Relaxed surfaces of Mg5Bi2Te2 (P-4m2)

Miller indices refer to the conventional cell with roughly a = 9.4 Å, c = 13.1 Å. A slab's termination, or an adsorbate's site, needn't be the most stable one. Unless it was free, the lattice is the bulk crystal's, which may come from another functional.

A (100) slab (16 Bi, 40 Mg and 16 Te atoms), relaxed in r2SCAN+rVV10 with the first 36 atoms held:
72
Lattice="9.3228 0 0 0 13.2311 0 0 0 30.9276" pbc="T T F"
Mg 2.483 1.741 11.891
Mg 6.839 1.741 11.891
Bi 0 3.351 11.891
Te 4.661 3.477 11.891
Mg 2.323 8.142 11.891
Mg 7 8.142 11.891
Bi 0 9.88 11.891
Bi 4.661 9.879 11.891
Mg 2.315 11.641 11.891
Mg 7.008 11.641 11.891
Mg 0 1.59 14.207
Mg 4.661 5.03 14.211
Mg 0 5.089 14.214
Te 2.343 6.616 14.234
Te 6.98 6.616 14.234
Bi 2.406 0 14.297
Bi 6.917 0 14.297
Mg 4.661 11.429 14.366
Mg 0 11.49 14.375
Mg 2.475 1.802 16.553
Mg 6.848 1.802 16.553
Bi 0 3.352 16.553
Te 4.661 3.499 16.553
Mg 2.32 8.201 16.553
Mg 7.003 8.201 16.553
Te 4.661 9.732 16.553
Te 0 9.754 16.553
Mg 4.661 11.429 18.739
Mg 0 11.49 18.731
Bi 2.406 0 18.809
Bi 6.917 0 18.809
Mg 0 1.59 18.899
Mg 4.661 5.03 18.895
Mg 0 5.089 18.891
Te 2.343 6.616 18.872
Te 6.98 6.616 18.872
Te 4.661 9.86 7.05
Bi 0 3.341 7.1
Te 4.661 3.706 7.054
Te 0 9.87 7.071
Mg 2.501 2.211 7.669
Mg 6.822 2.211 7.669
Mg 2.33 8.672 7.833
Mg 6.993 8.672 7.833
Mg 4.661 11.402 9.329
Mg 0 11.49 9.315
Mg 0 4.995 9.4
Mg 0 1.63 9.471
Mg 4.661 5.003 9.495
Bi 2.411 13.209 9.491
Bi 6.912 13.209 9.491
Te 2.33 6.575 9.626
Te 6.992 6.575 9.626
Mg 2.483 1.674 21.242
Mg 6.84 1.674 21.242
Te 4.661 3.409 21.202
Mg 2.365 8.115 21.24
Mg 6.957 8.115 21.24
Bi 0 9.796 21.195
Mg 2.263 11.665 21.233
Mg 7.06 11.665 21.233
Bi 0 3.322 21.253
Bi 4.661 9.921 21.261
Mg 0 5.603 22.931
Mg 4.661 5.486 22.986
Mg 0 1.51 23.391
Mg 4.661 11.807 23.388
Mg 0 11.544 23.471
Te 2.352 6.767 23.667
Te 6.97 6.767 23.667
Bi 2.318 0.023 23.807
Bi 7.005 0.023 23.807

A (100) slab (16 Bi, 40 Mg and 16 Te atoms), relaxed in r2SCAN+rVV10 with the first 46 atoms held:
72
Lattice="9.3228 0 0 0 13.2311 0 0 0 33.1057" pbc="T T F"
Mg 2.483 1.741 11.891
Mg 6.839 1.741 11.891
Bi 0 3.351 11.891
Te 4.661 3.477 11.891
Mg 2.323 8.142 11.891
Mg 7 8.142 11.891
Bi 0 9.88 11.891
Bi 4.661 9.879 11.891
Mg 2.315 11.641 11.891
Mg 7.008 11.641 11.891
Mg 0 1.59 14.207
Mg 4.661 5.03 14.211
Mg 0 5.089 14.214
Te 2.343 6.616 14.234
Te 6.98 6.616 14.234
Bi 2.406 0 14.297
Bi 6.917 0 14.297
Mg 4.661 11.429 14.366
Mg 0 11.49 14.375
Mg 2.475 1.802 16.553
Mg 6.848 1.802 16.553
Bi 0 3.352 16.553
Te 4.661 3.499 16.553
Mg 2.32 8.201 16.553
Mg 7.003 8.201 16.553
Te 4.661 9.732 16.553
Te 0 9.754 16.553
Mg 4.661 11.429 18.739
Mg 0 11.49 18.731
Bi 2.406 0 18.809
Bi 6.917 0 18.809
Mg 0 1.59 18.899
Mg 4.661 5.03 18.895
Mg 0 5.089 18.891
Te 2.343 6.616 18.872
Te 6.98 6.616 18.872
Mg 2.483 1.741 21.214
Mg 6.839 1.741 21.214
Bi 0 3.351 21.214
Te 4.661 3.477 21.214
Mg 2.323 8.142 21.214
Mg 7 8.142 21.214
Bi 0 9.88 21.214
Bi 4.661 9.879 21.214
Mg 2.315 11.641 21.214
Mg 7.008 11.641 21.214
Te 4.661 3.868 7.127
Bi 0 3.525 7.162
Mg 2.501 2.422 7.694
Mg 6.822 2.422 7.694
Mg 0 5.33 9.448
Bi 2.364 13.221 9.378
Bi 6.958 13.221 9.378
Mg 0 1.825 9.457
Mg 4.661 5.294 9.574
Te 2.34 6.818 9.55
Te 6.983 6.818 9.55
Mg 0 11.639 9.609
Mg 4.661 11.645 9.664
Mg 0 5.492 22.92
Mg 4.661 5.453 23.01
Mg 0 1.376 23.298
Bi 2.413 0.091 23.661
Bi 6.91 0.091 23.661
Te 2.332 6.691 23.695
Te 6.991 6.691 23.695
Mg 0 11.546 23.711
Mg 4.661 11.558 23.699
Mg 2.327 9.04 25.229
Mg 6.996 9.04 25.229
Te 0 10.07 26.095
Te 4.661 10.093 26.068

A (001) slab (8 Bi, 20 Mg and 8 Te atoms), relaxed in r2SCAN+rVV10 with the first 14 atoms held:
36
Lattice="9.3228 0 0 0 9.3228 0 0 0 27.7502" pbc="T T F"
Te 4.661 4.661 11.932
Te 4.661 0 11.954
Bi 0 0 12.08
Bi 0 4.661 12.079
Mg 2.475 4.661 13.629
Mg 6.848 4.661 13.629
Mg 2.483 0 13.689
Mg 6.839 0 13.689
Mg 0 2.315 13.841
Mg 0 7.008 13.841
Bi 2.406 2.406 15.431
Bi 6.917 2.406 15.431
Bi 2.406 6.917 15.431
Bi 6.917 6.917 15.431
Te 6.995 2.225 8.825
Te 2.362 2.411 8.798
Te 2.362 6.912 8.798
Te 6.995 7.097 8.825
Mg 7.02 4.661 9.906
Mg 2.32 0 9.951
Mg 0.029 2.338 10.206
Mg 0.029 6.985 10.206
Mg 4.667 2.323 10.283
Mg 4.667 7 10.283
Mg 7.004 0 16.999
Mg 2.31 0 17.086
Mg 4.813 2.482 17.334
Mg 9.157 2.481 17.261
Mg 4.813 6.841 17.334
Mg 9.157 6.842 17.261
Mg 2.285 4.661 17.601
Bi 0.099 0 18.853
Bi 4.556 0 18.859
Te 4.634 4.661 18.946
Te 9.248 4.661 18.904
Mg 6.995 0 20.018

A (201) slab (24 Bi, 60 Mg and 24 Te atoms), relaxed in r2SCAN+rVV10 with the first 36 atoms held:
108
Lattice="9.3228 0 0 0 28.0564 0 0 0 27.0823" pbc="T T F"
Mg 2.475 0.151 11.647
Mg 6.848 0.151 11.647
Mg 2.483 14.122 11.627
Mg 6.839 14.122 11.627
Bi 0 1.612 12.162
Te 4.661 1.751 12.211
Bi 0 15.639 12.161
Te 4.661 15.759 12.203
Mg 0 24.141 12.524
Mg 4.661 24.081 12.511
Mg 0 10.012 12.812
Mg 4.661 9.957 12.784
Bi 2.406 25.758 13.176
Bi 6.917 25.758 13.176
Bi 2.406 11.68 13.317
Bi 6.917 11.68 13.317
Mg 2.32 6.186 13.773
Mg 7.003 6.186 13.773
Mg 0 13.209 13.76
Mg 2.323 20.158 13.753
Mg 7 20.158 13.753
Mg 0 27.227 13.789
Te 4.661 7.63 14.282
Te 0 7.651 14.289
Bi 0 21.798 14.331
Bi 4.661 21.797 14.331
Mg 4.661 2.417 14.928
Mg 0 2.474 14.945
Mg 0 16.508 14.93
Mg 4.661 16.453 14.907
Mg 2.315 23.459 14.916
Mg 7.008 23.459 14.916
Te 2.343 3.92 15.433
Te 6.98 3.92 15.433
Te 2.343 17.94 15.456
Te 6.98 17.94 15.456
Bi 0 3.341 7.592
Bi 0 17.313 7.616
Te 4.661 3.614 7.661
Mg 2.478 16.06 7.727
Mg 6.845 16.06 7.727
Te 4.661 17.608 7.671
Mg 2.473 1.998 7.761
Mg 6.85 1.998 7.761
Mg 0 11.786 8.244
Mg 4.661 11.769 8.371
Bi 2.356 13.287 8.623
Bi 6.967 13.287 8.623
Bi 2.381 27.366 8.717
Bi 6.942 27.366 8.717
Mg 0 25.909 9.048
Mg 0 0.948 9.338
Mg 0 15.002 9.374
Bi 0 9.329 9.674
Mg 4.661 26.148 9.696
Bi 4.661 9.311 9.757
Te 0 23.239 9.764
Te 4.661 23.336 9.751
Mg 2.318 7.687 9.954
Mg 7.005 7.687 9.954
Mg 0 3.929 10.358
Mg 4.661 3.862 10.394
Mg 4.661 17.966 10.445
Mg 0 18.065 10.396
Mg 2.306 11.033 10.57
Mg 7.017 11.033 10.57
Mg 2.355 22.085 10.595
Mg 6.968 22.085 10.595
Te 2.344 5.304 11.135
Te 6.979 5.304 11.135
Te 2.352 19.417 11.056
Te 6.971 19.417 11.056
Mg 2.507 26.5 16.106
Mg 6.816 26.5 16.106
Mg 2.475 12.519 16.213
Mg 6.848 12.519 16.213
Te 4.661 14.155 16.448
Te 4.661 0.144 16.492
Bi 0 14.005 16.524
Bi 0 28.043 16.529
Mg 4.661 8.409 17.013
Mg 0 8.484 16.999
Mg 4.661 22.35 17.303
Mg 0 22.364 17.315
Bi 2.426 10.161 17.759
Bi 6.897 10.161 17.759
Bi 2.423 24.119 17.762
Bi 6.9 24.119 17.762
Mg 0 25.452 17.811
Mg 0 11.477 18.019
Mg 2.364 4.635 18.188
Mg 6.959 4.635 18.188
Mg 2.354 18.792 18.289
Mg 6.969 18.792 18.289
Mg 4.661 15.612 18.828
Mg 0 15.82 18.797
Te 0 20.104 18.795
Te 4.661 20.16 18.849
Mg 4.661 1.507 18.885
Mg 0 1.618 18.859
Bi 0 6.221 18.923
Bi 4.661 6.275 19.015
Mg 2.297 7.797 19.263
Mg 7.026 7.797 19.263
Te 2.345 2.471 19.92
Te 6.978 2.471 19.92
Te 2.353 16.468 19.895
Te 6.97 16.468 19.895

A (100) slab (32 Bi, 80 Mg and 32 Te atoms), relaxed in r2SCAN+rVV10:
144
Lattice="9.3228 0 0 0 26.4622 0 0 0 33.1057" pbc="T T F"
Te 4.661 3.692 7.031
Te 0 9.75 7.019
Te 4.661 9.786 7.028
Bi 0 3.37 7.117
Mg 2.495 2.238 7.664
Mg 6.828 2.238 7.664
Mg 2.334 8.655 7.902
Mg 6.989 8.655 7.902
Mg 0 11.456 9.201
Mg 4.661 11.451 9.225
Bi 2.424 13.298 9.277
Bi 6.899 13.298 9.277
Mg 0 5.037 9.448
Te 2.345 19.945 9.438
Te 6.977 19.945 9.438
Bi 2.359 26.358 9.41
Bi 6.963 26.358 9.41
Mg 0 1.717 9.494
Mg 4.661 5.008 9.487
Mg 0 24.776 9.647
Te 2.341 6.551 9.702
Te 6.981 6.551 9.702
Mg 0 14.52 9.79
Mg 4.661 24.805 9.759
Mg 4.661 18.66 10.144
Mg 0 18.721 10.159
Mg 2.284 11.652 11.667
Mg 7.039 11.652 11.667
Te 4.661 3.366 11.807
Bi 0 9.821 11.775
Bi 4.661 9.876 11.753
Mg 2.516 14.868 11.791
Mg 6.807 14.868 11.791
Mg 2.336 21.273 11.848
Mg 6.987 21.273 11.848
Mg 2.447 1.685 11.924
Mg 6.876 1.685 11.924
Bi 0 3.309 11.915
Bi 0 16.487 11.871
Bi 0 23.034 11.928
Mg 2.337 8.14 11.998
Mg 6.985 8.14 11.998
Te 4.661 16.643 11.991
Bi 4.661 23.042 11.99
Mg 2.313 24.815 11.979
Mg 7.01 24.815 11.979
Mg 4.661 4.929 14.147
Mg 0 1.58 14.24
Mg 4.661 11.362 14.228
Bi 2.392 13.143 14.22
Bi 6.93 13.143 14.22
Mg 0 14.718 14.183
Mg 0 18.243 14.208
Te 2.339 19.8 14.226
Te 6.984 19.8 14.226
Mg 0 5.033 14.257
Te 2.357 6.528 14.281
Te 6.966 6.528 14.281
Mg 0 11.388 14.251
Mg 4.661 18.201 14.306
Bi 2.396 26.423 14.331
Bi 6.927 26.423 14.331
Mg 0 24.693 14.449
Mg 4.661 24.651 14.475
Mg 2.471 14.948 16.447
Mg 6.852 14.948 16.447
Te 4.661 3.404 16.497
Te 0 9.707 16.509
Te 4.661 9.697 16.482
Bi 0 16.511 16.512
Mg 2.324 21.387 16.548
Mg 6.999 21.387 16.548
Bi 0 3.28 16.594
Mg 2.324 8.156 16.557
Mg 6.999 8.156 16.557
Te 4.661 16.635 16.608
Te 0 22.938 16.596
Te 4.661 22.929 16.624
Mg 2.471 1.717 16.659
Mg 6.852 1.717 16.659
Mg 4.661 11.42 18.631
Mg 0 11.462 18.657
Mg 4.661 4.969 18.8
Bi 2.396 13.192 18.775
Bi 6.927 13.192 18.775
Mg 0 18.264 18.849
Te 2.357 19.759 18.825
Te 6.966 19.759 18.825
Mg 0 1.487 18.923
Mg 0 5.012 18.897
Te 2.339 6.569 18.879
Te 6.984 6.569 18.879
Mg 0 14.811 18.866
Mg 0 24.619 18.855
Mg 4.661 24.594 18.877
Bi 2.392 26.374 18.885
Bi 6.93 26.374 18.885
Mg 4.661 18.16 18.959
Te 4.661 3.412 21.114
Bi 4.661 9.811 21.115
Mg 2.313 11.584 21.126
Mg 7.01 11.584 21.126
Mg 2.337 21.371 21.108
Mg 6.985 21.371 21.108
Bi 0 3.256 21.235
Bi 0 9.803 21.178
Mg 2.447 14.916 21.181
Mg 6.876 14.916 21.181
Bi 0 16.54 21.191
Mg 2.516 1.637 21.315
Mg 6.807 1.637 21.315
Mg 2.336 8.041 21.258
Mg 6.987 8.041 21.258
Te 4.661 16.597 21.299
Bi 0 23.053 21.331
Bi 4.661 23.107 21.352
Mg 2.284 24.883 21.439
Mg 7.039 24.883 21.439
Mg 0 5.49 22.946
Mg 4.661 5.429 22.962
Mg 0 1.289 23.316
Mg 4.661 11.574 23.347
Te 2.341 19.782 23.404
Te 6.981 19.782 23.404
Mg 0 11.545 23.458
Mg 0 14.948 23.612
Mg 4.661 18.239 23.618
Te 2.345 6.714 23.668
Te 6.977 6.714 23.668
Bi 2.359 13.127 23.696
Bi 6.963 13.127 23.696
Mg 0 18.268 23.658
Bi 2.424 0.067 23.829
Bi 6.899 0.067 23.829
Mg 0 24.687 23.905
Mg 4.661 24.682 23.88
Mg 2.334 21.886 25.203
Mg 6.989 21.886 25.203
Mg 2.495 15.469 25.442
Mg 6.828 15.469 25.442
Bi 0 16.601 25.989
Te 4.661 16.923 26.075
Te 0 22.981 26.086
Te 4.661 23.017 26.078
